Monoclinic CsNaCdO2 from first principles

This crystal was built from RbNaCdO2 (C2/c; itself a constructed crystal) by replacing Rb by Cs.

PBEsol: plane-wave DFT (VASP), gave the structure
G0W0@r2SCAN: many-body GW (VASP), at the PBEsol geometry
SevenNet-0: machine-learned potential, relaxed for itself

Computing times, on virtual CPUs of a shared Intel Xeon server
Method | k-points | One run
PBEsol (VASP) | 5×5×5 | not given
r2SCAN (VASP) | 5×5×5 | not given
SCAN+rVV10 (VASP) | 5×5×5 | not given
HSE06 (Quantum ESPRESSO) | 3×3×3 | 16 min on 16 CPUs
DD-r2SCANH (VASP) | 3×3×3 | not given
G0W0@r2SCAN (VASP) | 3×3×3 | not given
evGW@r2SCAN (VASP) | 2×2×3 | not given
SevenNet-0 | n/a | under 1 s on 1 CPU
One run is the wall time to compute the 10-atom cell from scratch, at fixed geometry with those k-points, plus any analysis of its bands, orbitals and charges, which differs between methods. One run of DD-r2SCANH (VASP) leaves out the run for its permittivity.

The G0W0@r2SCAN gap is rough, as its basis and k-mesh aren't fully converged.

The crystal is monoclinic (C2/c). Its primitive cell in extended XYZ format, in Å:
10
Lattice="3.5999 -5.1682 0.0253 3.5999 5.1682 0.0253 -3.5541 0 5.0301" pbc="T T T"
O 4.46 -1.232 0.592
O -0.814 1.232 4.489
O 0.963 -1.232 1.974
O 2.683 1.232 3.107
Na 2.711 2.791 1.283
Na 0.934 -2.791 3.798
Cs 2.711 -3.802 1.283
Cs 0.934 3.802 3.798
Cd 2.711 -0.087 1.283
Cd 0.934 0.087 3.798

Band gap (eV): PBEsol gives 1.46, G0W0@r2SCAN gives 3.00
Formation energy (eV/atom): PBEsol gives −1.210, SevenNet-0 gives −1.183
Volume per atom (Å³): PBEsol gives 18.81, SevenNet-0 gives 19.78
Bulk modulus (GPa): PBEsol gives 50, SevenNet-0 gives 41
Harmonic-mean electron mass (m_e): PBEsol gives 0.300
Harmonic-mean hole mass (m_e): PBEsol gives 1.38

In PBEsol the gap is direct; the valence edge is mainly O p. evGW@r2SCAN tends to overestimate gaps. The self-consistent evGW@r2SCAN in the program VASP gives a band gap of 3.48 eV. The hybrid DD-r2SCANH in the program VASP disagrees on the band gap, giving 3.84 eV.

At 0 K, PBEsol finds no imaginary vibration at the zone centre, though PBEsol in the program Quantum ESPRESSO finds almost no stiffness against one strain.